Relaxed crystal structures

InGaP2 (P3m1), relaxed in r2SCAN:
{"group": "P3m1", "cell": {"a": 4.003, "c": 6.621}, "sites": [["Ga", "1b", "1/3", "2/3", 0], ["In", "1c", "2/3", "1/3", 0.5018], ["P", "1b", "1/3", "2/3", 0.3567], ["P", "1c", "2/3", "1/3", 0.888]]}

InAlP2 (R3m), relaxed in r2SCAN:
{"group": "R3m", "cell": {"a": 4.02, "c": 19.745}, "sites": [["Al", "3a", 0, 0, 0], ["In", "3a", 0, 0, 0.5008], ["P", "3a", 0, 0, 0.1193], ["P", "3a", 0, 0, 0.6304]]}

TlAlP2 (I-42d), relaxed in r2SCAN:
{"group": "I-42d", "cell": {"a": 5.751, "c": 11.428}, "sites": [["Tl", "4a", 0, 0, 0], ["Al", "4b", 0, 0, 0.5], ["P", "8d", 0.2856, 0.25, 0.125]]}

CdSnP2 (Pna21), relaxed in r2SCAN:
{"group": "Pna2_1", "cell": {"a": 7.157, "b": 8.357, "c": 6.83}, "sites": [["Cd", "4a", 0.0884, 0.624, 0], ["Sn", "4a", 0.0773, 0.1262, -0.0013], ["P", "4a", 0.0745, 0.1228, 0.3691], ["P", "4a", 0.0895, 0.627, 0.3781]]}

InGaP2 (Pna21), relaxed in r2SCAN:
{"group": "Pna2_1", "cell": {"a": 6.914, "b": 8.021, "c": 6.587}, "sites": [["In", "4a", 0.087, 0.6239, 0], ["Ga", "4a", 0.0787, 0.1259, -0.0005], ["P", "4a", 0.0702, 0.1127, 0.3598], ["P", "4a", 0.0959, 0.6373, 0.3878]]}
